Relaxed point defects in Ca2SbScO6 (P21/c)

Each is one defect in a periodic cell, named by the atoms that it adds and removes. Nearby atoms may have rearranged, and its site needn't be the most stable one. Unless it was free, the lattice is the bulk crystal's, which may come from another functional.

O in place of one Sc atom (Ca16O49Sb8Sc7, charge -3), loosely relaxed in r2SCAN:
80
Lattice="-10.9808 0 0.0004 -5.4905 5.6433 -7.853 -5.4905 -5.6433 -7.853" pbc="T T T"
Sb -16.476 0.004 -15.661
O -11.898 0.501 -14.28
O -17.065 0.176 -13.776
Ca -19.584 -0.364 -13.547
Ca -13.728 -0.346 -13.438
O -11.196 -0.316 -13.238
O -14.811 1.215 -12.156
O -9.786 -1.88 -12.077
O -15.426 -1.764 -12.125
O -9.107 1.234 -12.068
Sc -16.498 0.016 -11.76
O -17.511 1.776 -11.378
O -12.177 1.819 -11.351
O -12.869 -1.285 -11.281
O -18.151 -1.202 -11.329
Ca -11.041 -2.285 -10.092
Ca -8.341 0.277 -9.923
Ca -13.448 0.356 -9.89
O -14.252 2.697 -9.86
O -14.362 -3.16 -9.83
O -8.76 -3.035 -9.84
Ca -16.561 -2.441 -9.849
O -8.711 2.692 -9.842
Ca -11.011 3.04 -9.781
Ca -16.509 3.062 -9.771
O -15.877 -0.141 -9.74
O -10.515 -0.116 -9.662
O -6.588 -4.067 -8.602
O -6.986 4.449 -8.407
O -12.035 -4 -8.251
O -12.615 -1.1 -8.184
O -7.08 -1.094 -8.249
O -6.553 1.632 -8.235
O -12.05 1.652 -8.183
O -12.541 4.497 -8.246
Sc -8.19 -2.864 -7.84
Sc -13.755 -2.827 -7.829
Sb -16.455 0.014 -7.843
Sb -10.975 -0.018 -7.815
Sc -13.728 2.84 -7.832
Sc -8.221 2.832 -7.84
O -15.421 4.06 -7.488
O -9.368 -4.561 -7.396
O -14.922 -4.543 -7.389
O -15.401 -1.609 -7.408
O -9.859 -1.62 -7.374
O -9.397 1.147 -7.417
O -14.889 1.165 -7.437
O -9.911 4.018 -7.432
Ca -10.89 -3.137 -5.915
Ca -13.826 -0.298 -5.94
Ca -8.244 -0.298 -5.932
O -11.536 0.177 -5.938
O -5.985 0.257 -5.937
Ca -10.925 2.53 -5.911
Ca -5.495 2.728 -5.858
O -13.146 -2.575 -5.818
O -7.671 -2.628 -5.832
O -13.203 2.991 -5.816
O -7.778 2.993 -5.806
Ca -5.381 -3.47 -5.388
O -9.838 -1.714 -4.372
O -9.305 1.159 -4.408
O -4.308 -1.707 -4.25
O -3.689 1.052 -4.232
Sc -10.956 -0.01 -3.957
Sb -13.641 -2.782 -3.9
Sb -8.241 -2.776 -3.926
Sc -5.472 0.003 -3.939
Sb -13.689 2.754 -3.894
Sb -8.315 2.762 -3.876
O -7.21 -1.105 -3.584
O -12.039 1.734 -3.59
O -12.616 -1.157 -3.489
O -6.666 1.689 -3.532
O -10.271 -0.244 -2.012
Ca -2.754 0.245 -1.968
O -5.014 -0.206 -1.878
Ca -8.013 0.283 -1.941
Sb -10.949 0.038 -0.225

O in place of one Sc atom (Ca16O49Sb8Sc7, charge -5), loosely relaxed in r2SCAN:
80
Lattice="-10.9808 0 0.0004 -5.4905 5.6433 -7.853 -5.4905 -5.6433 -7.853" pbc="T T T"
O -11.752 -0.021 -14.02
O -16.955 0.118 -13.777
Ca -13.873 -0.323 -13.626
Ca -19.643 -0.541 -13.525
Ca -10.8 1.63 -12.9
O -19.588 1.41 -12.549
O -14.815 1.215 -12.171
O -15.481 -1.771 -12.077
O -10.099 -0.233 -11.854
Sc -16.552 0.031 -11.751
Sb -13.827 -2.834 -11.721
O -18.221 -1.251 -11.474
O -12.951 -1.158 -11.445
O -17.398 1.881 -11.371
O -12.237 1.801 -11.221
Ca -10.934 -1.872 -10.692
Ca -8.588 0.287 -10.38
O -8.788 -2.941 -9.924
Ca -13.508 0.355 -9.86
O -8.785 2.609 -9.948
O -14.273 2.717 -9.865
O -14.334 -3.055 -9.8
Ca -16.568 -2.466 -9.767
O -15.945 -0.155 -9.763
Ca -11.067 3.108 -9.772
Ca -16.501 3.138 -9.726
O -10.569 -0.054 -9.495
O -6.683 -4.062 -8.458
O -7.067 4.403 -8.349
O -12.579 4.519 -8.282
O -7.119 -1.091 -8.243
O -12.075 1.678 -8.152
O -6.581 1.662 -8.219
O -12.135 -4.021 -8.136
O -12.709 -1.004 -8.13
Sc -8.264 -2.785 -7.859
Sb -5.532 0.014 -7.877
Sc -8.326 2.763 -7.939
Sb -11.04 -5.615 -7.836
Sc -13.722 2.847 -7.837
Sc -13.762 -2.802 -7.742
Sb -11.028 -0.02 -7.7
O -9.401 -4.545 -7.481
O -15.403 -1.552 -7.462
O -14.962 1.212 -7.538
O -9.956 4.021 -7.539
O -15.406 4.051 -7.533
O -14.977 -4.51 -7.382
O -9.447 1.159 -7.294
O -9.883 -1.588 -7.228
Ca -5.746 2.728 -6.219
Ca -13.85 -0.162 -6.085
O -5.977 0.295 -5.951
Ca -8.249 -0.298 -5.866
Ca -10.837 2.552 -5.906
O -13.066 2.865 -5.86
Ca -10.867 -3.164 -5.849
O -7.709 -2.693 -5.827
O -12.947 -2.215 -5.817
O -11.565 0.269 -5.84
O -7.962 2.981 -5.841
O -4.349 3.084 -4.686
O -9.824 -1.673 -4.326
O -9.276 1.136 -4.291
O -4.357 -1.775 -4.238
O -3.439 0.759 -4.077
Sb -13.547 -2.625 -3.961
Sb -13.648 2.604 -3.967
Sb -8.245 -2.778 -3.923
Sc -10.953 0.014 -3.88
Sc -5.43 0.043 -3.95
O -7.192 -1.102 -3.583
O -6.698 1.732 -3.535
O -11.961 1.758 -3.489
O -12.535 -1.139 -3.261
O -10.354 -0.154 -1.901
O -5.059 -0.16 -1.896
Ca -8.085 0.345 -1.944
Ca -2.785 0.277 -1.862
Sb -0.059 0.047 -0.07

O in place of one Sc atom (Ca16O49Sb8Sc7, charge +2, atomic moments summing to 2.6 μB), loosely relaxed in r2SCAN:
80
Lattice="-10.9808 0 0.0004 -5.4905 5.6433 -7.853 -5.4905 -5.6433 -7.853" pbc="T T T"
Ca -13.939 -0.351 -13.8
O -17.013 0.174 -13.823
Ca -19.349 -0.404 -13.669
O -11.774 0.464 -13.469
O -9.199 1.304 -12.361
O -9.769 -1.806 -12.165
O -15.333 -1.715 -12.179
O -14.745 1.165 -12.219
O -11.535 0.389 -12.128
Sc -16.475 -0.01 -11.812
O -11.996 1.584 -11.475
O -18.112 -1.217 -11.435
O -17.597 1.725 -11.404
O -12.751 -1.308 -11.173
Ca -11.005 -2.49 -10.043
O -14.32 -3.1 -9.875
O -8.685 -3.023 -9.865
Ca -8.089 0.241 -9.89
O -14.177 2.597 -9.949
O -8.78 2.558 -9.884
Ca -16.568 -2.498 -9.83
O -15.989 -0.139 -9.788
Ca -13.675 0.246 -9.789
Ca -16.487 3.024 -9.817
Ca -11.025 3.137 -9.805
O -10.297 -0.334 -9.573
O -12.055 1.599 -8.371
O -12.051 -3.994 -8.297
O -6.591 1.622 -8.259
O -12.583 4.518 -8.261
O -6.507 -4.036 -8.191
O -7.08 -1.116 -8.24
O -12.604 -1.099 -8.143
O -7.058 4.587 -8.134
Sb -11.013 -5.626 -7.87
Sc -13.721 -2.836 -7.907
Sc -8.227 -2.833 -7.876
Sb -16.474 0.015 -7.878
Sc -13.7 2.819 -7.866
Sb -11.033 0.035 -7.767
Sc -8.247 2.792 -7.835
O -9.413 -4.506 -7.486
O -15.384 -1.606 -7.512
O -9.892 -1.571 -7.488
O -14.892 1.15 -7.536
O -9.92 4.031 -7.493
O -9.458 1.177 -7.374
O -15.42 4.043 -7.391
O -14.935 -4.534 -7.339
Ca -10.953 -3.133 -5.964
Ca -13.858 -0.264 -5.957
O -5.954 0.15 -5.964
Ca -5.372 -2.979 -5.925
O -7.709 -2.61 -5.857
Ca -8.254 -0.241 -5.949
O -11.585 0.202 -5.91
Ca -10.91 2.571 -5.869
O -13.186 2.914 -5.877
O -13.237 -2.653 -5.812
Ca -5.42 2.552 -5.842
O -7.703 3.033 -5.815
O -9.872 -1.716 -4.389
O -9.298 1.159 -4.37
O -4.299 -1.702 -4.268
O -3.754 1.107 -4.283
Sb -8.315 -2.804 -4.01
Sb -13.661 -2.743 -3.874
Sc -10.978 0.016 -3.935
Sc -5.452 -0.009 -3.943
Sb -13.698 2.773 -3.942
Sb -8.272 2.781 -3.927
O -6.679 1.631 -3.591
O -7.096 -1.338 -3.539
O -12.09 1.703 -3.523
O -12.61 -1.185 -3.4
Ca -8.059 0.251 -2.044
O -10.34 -0.254 -1.95
O -5.003 -0.173 -1.914
Ca -2.724 0.294 -1.939
Sb -10.903 -0.003 -0.135

O in place of one Sc atom (Ca16O49Sb8Sc7, charge -2, atomic moments summing to 0.9 μB), loosely relaxed in r2SCAN:
80
Lattice="-10.9808 0 0.0004 -5.4905 5.6433 -7.853 -5.4905 -5.6433 -7.853" pbc="T T T"
O -11.762 0.345 -13.96
O -17.013 0.173 -13.791
Ca -13.954 -0.355 -13.677
Ca -19.393 -0.331 -13.591
O -11.329 -0.59 -12.976
O -15.388 -1.747 -12.176
O -14.791 1.209 -12.19
O -9.169 1.248 -12.172
O -9.727 -1.845 -12.06
Sc -16.459 0.011 -11.73
O -12.802 -1.266 -11.355
O -17.536 1.742 -11.406
O -12.143 1.852 -11.407
O -18.1 -1.216 -11.348
Ca -11.014 -2.307 -10.088
Ca -8.387 0.235 -10.01
O -14.323 -3.097 -9.859
Ca -13.387 0.369 -9.948
O -14.257 2.689 -9.862
O -8.712 2.651 -9.868
O -8.719 -3.029 -9.838
Ca -16.559 -2.475 -9.782
Ca -11.002 3.022 -9.826
Ca -16.532 3.072 -9.814
O -15.839 -0.164 -9.739
O -10.552 -0.12 -9.659
O -6.571 -4.058 -8.349
O -12.052 -3.994 -8.281
O -7.088 -1.081 -8.281
O -6.539 1.638 -8.26
O -7.019 4.488 -8.313
O -12.645 -1.072 -8.182
O -12.054 1.668 -8.196
O -12.585 4.528 -8.234
Sb -16.458 0.017 -7.858
Sc -8.216 2.787 -7.865
Sb -11.011 -5.63 -7.85
Sc -13.735 -2.806 -7.848
Sc -8.23 -2.811 -7.844
Sb -10.998 -0.007 -7.808
Sc -13.734 2.828 -7.834
O -9.9 4.043 -7.451
O -14.935 -4.521 -7.364
O -9.394 -4.538 -7.449
O -15.44 -1.637 -7.399
O -9.892 -1.609 -7.368
O -14.907 1.171 -7.415
O -9.418 1.152 -7.407
O -15.419 4.076 -7.362
Ca -10.893 -3.136 -5.895
O -7.693 -2.61 -5.852
Ca -13.827 -0.287 -5.937
Ca -8.261 -0.278 -5.913
O -11.543 0.195 -5.921
O -5.996 0.222 -5.949
Ca -10.901 2.532 -5.939
O -13.142 -2.566 -5.837
Ca -5.461 2.635 -5.808
O -13.161 2.97 -5.814
O -7.781 2.975 -5.84
Ca -5.389 -3.213 -5.6
O -9.302 1.155 -4.365
O -9.846 -1.719 -4.34
O -4.292 -1.675 -4.265
O -3.702 1.081 -4.246
Sb -13.661 -2.802 -3.93
Sb -8.233 -2.779 -3.935
Sc -10.966 -0.015 -3.939
Sc -5.477 0.008 -3.937
Sb -13.656 2.754 -3.899
Sb -8.297 2.778 -3.918
O -7.219 -1.092 -3.598
O -6.644 1.713 -3.572
O -12.615 -1.191 -3.467
O -12.053 1.699 -3.495
Ca -8.064 0.296 -1.973
Ca -2.739 0.255 -1.952
O -10.328 -0.232 -1.947
O -5.012 -0.212 -1.898
Sb -10.948 0.011 -0.128

O in place of one Sc atom (Ca16O49Sb8Sc7, charge -4, atomic moments summing to 0.9 μB), loosely relaxed in r2SCAN:
80
Lattice="-10.9808 0 0.0004 -5.4905 5.6433 -7.853 -5.4905 -5.6433 -7.853" pbc="T T T"
O -11.508 0.096 -13.899
O -17.039 0.224 -13.796
Ca -19.38 -0.259 -13.716
Ca -13.7 -0.288 -13.601
O -15.377 -1.672 -12.186
O -14.787 1.259 -12.196
O -9.152 1.295 -12.242
O -9.45 -1.286 -11.925
Sc -16.475 0.037 -11.74
O -12.777 -1.285 -11.416
O -18.024 -1.235 -11.362
O -17.566 1.765 -11.409
O -12.163 1.836 -11.426
Ca -11.065 -2.321 -10.188
Ca -8.525 0.163 -10.228
Ca -13.361 0.361 -9.997
O -8.799 2.603 -9.876
O -14.249 2.718 -9.879
Ca -11.063 3.185 -9.917
O -14.424 -3.012 -9.835
O -8.752 -2.976 -9.843
Ca -16.64 -2.424 -9.792
Ca -16.536 3.132 -9.819
O -15.853 -0.108 -9.736
O -10.633 -0.152 -9.64
O -6.621 -3.998 -8.332
O -7.135 -1.008 -8.289
O -12.04 -3.925 -8.237
O -12.706 -1.005 -8.16
O -12.038 1.714 -8.227
O -6.53 1.728 -8.216
O -7.047 4.464 -8.246
O -12.555 4.573 -8.233
Sb -16.488 -5.574 -7.889
Sc -13.768 -2.77 -7.872
Sb -5.511 0.058 -7.867
Sc -13.716 2.842 -7.867
Sc -8.325 2.799 -7.892
Sb -10.986 -5.57 -7.838
Sc -8.266 -2.748 -7.841
Sb -11.028 0.024 -7.791
O -14.884 -4.477 -7.468
O -15.325 4.116 -7.546
O -9.928 4.072 -7.46
O -9.371 -4.498 -7.402
O -15.483 -1.595 -7.395
O -14.928 1.218 -7.445
O -9.461 1.166 -7.358
O -9.92 -1.564 -7.313
Ca -5.641 2.824 -6.223
Ca -13.871 -0.289 -6.036
Ca -10.914 -3.101 -5.858
O -7.692 -2.564 -5.854
O -11.612 0.235 -5.918
O -5.999 0.308 -5.946
Ca -10.948 2.591 -5.88
O -13.15 -2.498 -5.826
Ca -8.267 -0.206 -5.849
O -7.855 2.949 -5.832
O -13.251 2.987 -5.83
Ca -5.436 -3.355 -5.566
O -9.422 1.215 -4.388
O -9.841 -1.648 -4.32
O -4.762 2.357 -4.289
O -4.379 -1.695 -4.232
O -3.28 0.726 -4.088
Sb -13.697 -2.749 -3.923
Sb -8.23 -2.73 -3.939
Sc -11.052 0.054 -3.922
Sc -5.392 0.249 -3.943
Sb -2.794 2.735 -3.937
Sb -8.356 2.796 -3.89
O -7.182 -1.089 -3.551
O -12.031 1.819 -3.529
O -6.936 1.562 -3.359
O -12.57 -1.253 -3.349
O -10.467 -0.138 -1.92
O -4.968 -0.103 -1.883
Ca -8.177 0.284 -1.917
Ca -2.679 0.296 -1.893

O in place of one Sb atom (Ca16O49Sb7Sc8, charge +1, atomic moments summing to 1.7 μB), loosely relaxed in r2SCAN:
80
Lattice="-10.9808 0 0.0004 -5.4905 5.6433 -7.853 -5.4905 -5.6433 -7.853" pbc="T T T"
O -11.545 0.472 -13.975
Ca -19.352 -0.362 -13.816
Ca -13.788 -0.339 -13.842
O -17.031 0.169 -13.802
O -9.815 -1.691 -12.192
O -14.772 1.177 -12.231
O -9.277 1.175 -12.203
O -15.316 -1.708 -12.142
Sc -16.47 0.018 -11.794
Sb -19.194 2.802 -11.761
Sc -10.907 0.012 -11.697
O -12.626 -1.18 -11.454
O -12.105 1.702 -11.481
O -18.133 -1.212 -11.377
O -17.585 1.73 -11.377
O -14.244 -3.004 -9.869
Ca -16.511 -2.514 -9.901
Ca -13.68 0.269 -9.887
O -14.245 2.611 -9.906
O -8.771 2.579 -9.873
Ca -11.039 3.131 -9.851
O -8.684 -3.029 -9.849
Ca -11.02 -2.609 -9.799
O -15.955 -0.208 -9.763
O -10.399 -0.238 -9.767
Ca -8.097 0.263 -9.814
Ca -16.542 3.192 -9.604
O -12.015 1.598 -8.352
O -12.559 -1.137 -8.331
O -12.132 -4.057 -8.232
O -6.363 -4.009 -8.169
O -7.052 -1.177 -8.235
O -6.574 1.57 -8.211
O -7.214 4.443 -8.245
O -12.581 4.51 -8.242
Sc -13.699 -2.722 -7.88
Sb -16.451 -0.025 -7.855
Sb -10.987 -0.013 -7.877
Sc -13.69 2.759 -7.888
Sc -8.315 -2.771 -7.809
Sc -8.268 2.746 -7.844
Sb -10.999 5.628 -7.84
O -5.523 -5.029 -7.499
O -9.403 -4.519 -7.468
O -9.98 -1.68 -7.468
O -14.849 1.07 -7.491
O -15.156 -4.491 -7.357
O -15.376 -1.627 -7.434
O -9.396 1.049 -7.447
O -15.361 3.865 -7.434
O -9.924 4.005 -7.435
O -11.566 0.178 -6.005
O -5.964 0.112 -5.933
Ca -10.906 2.534 -5.867
Ca -5.427 2.513 -5.903
Ca -10.946 -3.126 -5.847
Ca -5.448 -2.896 -5.78
O -13.242 -2.66 -5.843
O -7.737 -2.6 -5.843
Ca -13.838 -0.273 -5.83
Ca -8.267 -0.244 -5.836
O -13.202 2.974 -5.84
O -7.716 2.965 -5.831
O -9.804 -1.673 -4.348
O -9.32 1.21 -4.337
O -3.833 1.226 -4.321
O -4.311 -1.689 -4.231
Sc -11.016 -0.015 -4.003
Sb -8.248 -2.832 -3.943
Sc -5.478 0.024 -3.888
Sb -13.716 2.819 -3.927
Sb -8.23 2.823 -3.932
O -12.678 -1.187 -3.543
O -7.151 -1.215 -3.531
O -12.129 1.691 -3.543
O -6.653 1.7 -3.529
O -10.359 -0.298 -2.072
Ca -8.166 0.252 -1.969
O -4.956 -0.15 -1.879
Ca -2.609 0.243 -1.917

O in place of one Sb atom (Ca16O49Sb7Sc8, charge +3, atomic moments summing to 1.6 μB), loosely relaxed in r2SCAN:
80
Lattice="-10.9808 0 0.0004 -5.4905 5.6433 -7.853 -5.4905 -5.6433 -7.853" pbc="T T T"
Sb -16.499 -0.008 -15.674
O -11.646 0.282 -14.077
O -17.009 0.153 -13.775
Ca -19.304 -0.33 -13.744
Ca -13.924 -0.279 -13.701
O -9.812 -1.676 -12.227
O -9.295 1.212 -12.208
O -14.841 1.28 -12.196
O -15.304 -1.617 -12.131
Sb -13.749 -2.792 -11.78
Sc -16.513 0.028 -11.767
Sb -8.247 -2.789 -11.746
Sb -13.631 2.762 -11.731
Sc -10.881 -0.022 -11.65
O -12.023 1.674 -11.548
O -12.605 -1.186 -11.432
O -17.607 1.764 -11.407
O -18.152 -1.18 -11.341
O -14.25 -2.927 -9.879
O -14.116 2.471 -9.873
O -8.78 -2.962 -9.828
Ca -11.095 -2.6 -9.818
Ca -16.527 -2.458 -9.812
Ca -13.701 0.162 -9.836
Ca -8.096 0.296 -9.772
O -8.693 2.703 -9.839
Ca -11.01 3.131 -9.85
O -10.357 -0.249 -9.731
O -16.011 -0.106 -9.728
Ca -16.428 2.881 -9.681
O -12.518 -1.126 -8.297
O -11.959 1.611 -8.332
O -6.519 -4.14 -8.191
O -12.112 -4.04 -8.2
O -7.051 -1.204 -8.215
O -6.632 1.581 -8.181
O -12.567 4.482 -8.199
O -7.086 4.857 -8.128
Sc -8.361 -2.763 -7.792
Sc -13.703 -2.738 -7.847
Sb -10.967 0.001 -7.848
Sb -5.514 -0.017 -7.809
Sc -13.593 2.734 -7.841
Sc -8.288 2.757 -7.795
O -6.104 -5.466 -7.669
O -14.545 -4.665 -7.661
O -15.465 3.65 -7.586
O -14.919 1.146 -7.453
O -9.449 -4.481 -7.445
O -15.407 -1.638 -7.445
O -9.378 1.112 -7.438
O -9.868 4.057 -7.447
O -9.94 -1.591 -7.291
O -11.588 0.252 -5.986
O -5.992 0.146 -5.91
Ca -10.884 2.632 -5.884
Ca -10.977 -3.147 -5.835
Ca -5.453 -3.036 -5.826
O -13.223 -2.582 -5.822
O -7.789 -2.566 -5.782
Ca -13.874 -0.259 -5.827
Ca -8.281 -0.203 -5.808
Ca -5.465 2.515 -5.806
O -13.17 2.966 -5.787
O -7.735 3.03 -5.833
O -9.402 1.294 -4.368
O -4.358 -1.702 -4.252
O -3.831 1.222 -4.249
O -9.786 -1.576 -4.061
Sc -11.156 0.139 -4.04
Sb -2.736 -2.789 -3.915
Sc -5.508 -0.004 -3.894
O -12.72 -1.103 -3.553
O -6.701 1.684 -3.56
O -7.141 -1.233 -3.478
O -12.165 1.738 -3.4
O -9.954 -0.909 -2.726
Ca -2.787 0.327 -2.013
O -5.034 -0.131 -1.875
Ca -8.115 0.299 -1.935

O in place of one Sb atom (Ca16O49Sb7Sc8, charge -1, atomic moments summing to 1.8 μB), loosely relaxed in r2SCAN:
80
Lattice="-10.9808 0 0.0004 -5.4905 5.6433 -7.853 -5.4905 -5.6433 -7.853" pbc="T T T"
Ca -19.37 -0.334 -13.889
O -11.687 0.004 -13.897
O -16.987 0.166 -13.804
Ca -13.969 -0.315 -13.688
O -9.825 -1.672 -12.234
O -14.824 1.222 -12.166
O -9.293 1.174 -12.218
O -15.302 -1.677 -12.135
Sb -8.25 -2.805 -11.788
Sc -16.53 0.02 -11.766
Sc -10.935 -0.004 -11.703
O -12.135 1.658 -11.453
O -18.163 -1.191 -11.355
O -12.638 -1.2 -11.373
O -17.627 1.747 -11.352
O -14.216 -3.015 -9.88
O -8.839 -2.968 -9.912
O -14.216 2.631 -9.887
Ca -11.047 3.129 -9.88
Ca -16.509 -2.583 -9.78
Ca -11.085 -2.545 -9.824
O -16.01 -0.179 -9.756
O -10.388 -0.194 -9.764
Ca -13.714 0.267 -9.836
Ca -8.116 0.315 -9.83
O -8.749 2.65 -9.845
Ca -16.458 3.207 -9.634
O -11.979 -3.995 -8.257
O -6.656 -3.782 -8.294
O -12.557 -1.1 -8.311
O -11.98 1.63 -8.34
O -7.163 -0.977 -8.164
O -6.525 1.694 -8.202
O -12.51 4.505 -8.242
Sc -8.239 -2.771 -7.872
Sb -10.992 0.002 -7.86
O -7.095 4.653 -7.94
Sc -13.69 -2.82 -7.841
Sb -5.492 0.004 -7.842
Sc -8.277 2.743 -7.797
Sc -13.676 2.762 -7.842
O -14.717 -4.482 -7.502
O -15.418 -1.639 -7.488
O -14.81 1.026 -7.527
O -15.307 3.783 -7.473
O -9.379 -4.516 -7.438
O -9.96 -1.59 -7.387
O -9.389 1.114 -7.434
O -9.871 4.024 -7.417
O -5.949 5.281 -7.383
Ca -5.452 -3.308 -6.22
O -11.59 0.245 -5.985
Ca -10.891 -3.12 -5.87
Ca -13.855 -0.303 -5.864
Ca -8.268 -0.284 -5.87
O -5.973 0.201 -5.934
Ca -5.415 2.526 -5.894
Ca -10.903 2.565 -5.854
O -13.157 -2.593 -5.815
O -7.709 -2.616 -5.813
O -13.153 3 -5.82
O -7.72 2.995 -5.816
O -9.341 1.228 -4.382
O -3.831 1.229 -4.38
O -4.381 -1.758 -4.344
O -9.825 -1.663 -4.283
Sc -11.035 0.021 -3.995
Sb -8.22 -2.809 -3.927
Sb -2.758 -2.806 -3.927
Sc -5.471 -0.006 -3.898
Sb -8.228 2.803 -3.915
O -6.628 1.702 -3.562
O -12.716 -1.153 -3.485
O -7.17 -1.181 -3.469
O -12.15 1.726 -3.531
O -10.488 -0.167 -2.033
O -4.859 -0.19 -1.897
Ca -8.275 0.257 -1.776
Ca -2.484 0.419 -1.828
Sb -5.458 0.009 -0.016

O in place of one Sb atom (Ca16O49Sb7Sc8, charge -3, atomic moments summing to 1.8 μB), loosely relaxed in r2SCAN:
80
Lattice="-10.9808 0 0.0004 -5.4905 5.6433 -7.853 -5.4905 -5.6433 -7.853" pbc="T T T"
O -11.187 -0.038 -15.009
Ca -19.384 -0.337 -13.89
Ca -13.894 -0.366 -13.815
O -17.022 0.181 -13.812
O -11.61 0.097 -13.744
O -9.31 1.179 -12.269
O -15.292 -1.683 -12.157
O -9.827 -1.67 -12.21
O -14.79 1.182 -12.2
Sb -8.245 -2.809 -11.792
Sc -16.513 0.011 -11.782
Sc -10.92 0.025 -11.654
O -18.158 -1.193 -11.354
O -12.626 -1.192 -11.379
O -17.64 1.721 -11.369
O -12.154 1.667 -11.37
O -14.195 -3.013 -9.893
O -8.803 -2.987 -9.901
O -8.85 2.543 -9.907
O -14.286 2.658 -9.896
Ca -11.085 3.15 -9.851
Ca -16.479 -2.668 -9.788
Ca -11.061 -2.547 -9.83
O -16.002 -0.238 -9.767
Ca -13.716 0.285 -9.84
Ca -8.081 0.307 -9.815
O -10.351 -0.218 -9.748
Ca -16.531 3.43 -9.431
O -12.005 1.614 -8.364
O -11.951 -3.98 -8.265
O -12.542 -1.1 -8.348
O -12.561 4.536 -8.264
O -6.628 -3.765 -8.209
O -7.162 -1.006 -8.15
O -6.537 1.642 -8.226
O -7.325 4.431 -8.18
Sb -16.47 -0.005 -7.855
Sb -10.991 -0.003 -7.857
Sc -8.295 2.8 -7.87
Sc -13.666 -2.823 -7.829
Sc -8.242 -2.786 -7.848
Sc -13.699 2.775 -7.839
O -15.401 -1.629 -7.489
O -14.807 1.017 -7.542
O -9.385 -4.534 -7.434
O -14.648 -4.423 -7.441
O -9.97 -1.629 -7.413
O -9.409 1.079 -7.424
O -15.286 3.809 -7.424
O -10 3.971 -7.404
Ca -5.388 -3.245 -6.177
O -11.604 0.224 -6.002
Ca -10.898 -3.141 -5.883
Ca -8.269 -0.291 -5.883
O -5.968 0.195 -5.939
Ca -5.429 2.542 -5.904
O -13.136 -2.559 -5.811
O -7.655 -2.64 -5.803
Ca -13.847 -0.295 -5.845
Ca -10.897 2.506 -5.827
O -13.14 3 -5.825
O -7.718 2.993 -5.826
O -4.391 -1.752 -4.366
O -9.793 -1.69 -4.427
O -9.313 1.223 -4.393
O -3.849 1.246 -4.403
Sb -8.242 -2.811 -3.93
Sb -2.764 -2.818 -3.932
Sc -10.991 -0.042 -3.948
Sc -5.477 -0.004 -3.887
Sb -8.215 2.804 -3.93
O -12.146 1.737 -3.575
O -6.595 1.729 -3.59
O -12.758 -1.161 -3.518
O -7.185 -1.176 -3.467
O -10.595 -0.076 -2.088
O -4.857 -0.198 -1.898
Ca -2.335 0.373 -1.78
Ca -8.46 0.242 -1.729
Sb -5.477 -0.002 -0.023

O in place of one Sb atom (Ca16O49Sb7Sc8, charge -5), loosely relaxed in r2SCAN:
80
Lattice="-10.9808 0 0.0004 -5.4905 5.6433 -7.853 -5.4905 -5.6433 -7.853" pbc="T T T"
Ca -13.92 -0.37 -13.917
Ca -19.539 -0.322 -13.92
O -17.017 0.203 -13.849
O -10.852 0.248 -13.805
O -11.82 -0.78 -13.487
O -14.789 1.201 -12.267
O -15.297 -1.675 -12.14
O -9.777 -1.731 -12.141
O -9.133 1.114 -12.096
Sc -16.508 0.049 -11.817
Sc -10.992 -0.018 -11.786
O -12.181 1.653 -11.407
O -17.56 1.791 -11.357
O -18.099 -1.218 -11.337
O -12.663 -1.291 -11.138
O -14.274 -3.104 -9.894
O -8.751 -3.028 -9.925
Ca -11.005 -2.532 -9.884
Ca -8.148 0.322 -9.914
O -8.838 2.593 -9.906
O -14.27 2.693 -9.943
Ca -11.083 3.155 -9.924
Ca -16.512 -2.566 -9.835
O -15.979 -0.179 -9.796
O -10.378 -0.225 -9.768
Ca -13.688 0.324 -9.819
Ca -16.523 3.421 -9.387
O -11.987 1.632 -8.415
O -11.904 -3.92 -8.286
O -12.57 -1.057 -8.283
O -12.556 4.556 -8.318
O -6.593 -3.715 -8.249
O -7.159 -0.966 -8.202
O -6.532 1.669 -8.219
O -7.313 4.413 -8.176
Sc -13.649 -2.819 -7.875
Sc -8.229 -2.772 -7.901
Sb -16.462 0.036 -7.885
Sb -10.982 0.013 -7.895
Sc -13.677 2.801 -7.852
Sc -8.299 2.825 -7.906
O -14.769 1.021 -7.599
O -9.382 -4.518 -7.49
O -14.595 -4.413 -7.519
O -15.391 -1.599 -7.55
O -15.257 3.819 -7.513
O -9.96 -1.618 -7.447
O -9.415 1.084 -7.436
O -10.019 3.995 -7.429
Ca -5.426 -3.238 -6.329
O -5.948 0.21 -5.975
O -11.597 0.251 -6.031
Ca -5.503 2.701 -5.955
Ca -10.889 -3.135 -5.945
O -7.663 -2.632 -5.858
Ca -13.829 -0.318 -5.907
Ca -8.244 -0.25 -5.908
O -13.131 -2.575 -5.836
Ca -10.841 2.509 -5.837
O -7.861 2.896 -5.819
O -13.098 3.027 -5.849
O -9.78 -1.675 -4.49
O -3.803 1.226 -4.462
O -4.395 -1.786 -4.392
O -9.323 1.185 -4.367
Sb -8.236 -2.805 -3.979
Sc -10.995 -0.059 -3.999
Sb -13.694 2.807 -3.967
Sb -13.722 -2.813 -3.943
Sc -5.446 0.017 -3.929
Sb -8.229 2.785 -3.897
O -12.788 -1.121 -3.596
O -12.087 1.748 -3.615
O -6.58 1.726 -3.622
O -7.169 -1.178 -3.542
O -10.692 -0.121 -2.116
O -4.876 -0.192 -1.94
Ca -8.597 0.196 -1.663
Ca -2.162 0.361 -1.745
Sb -5.49 0.02 -0.071
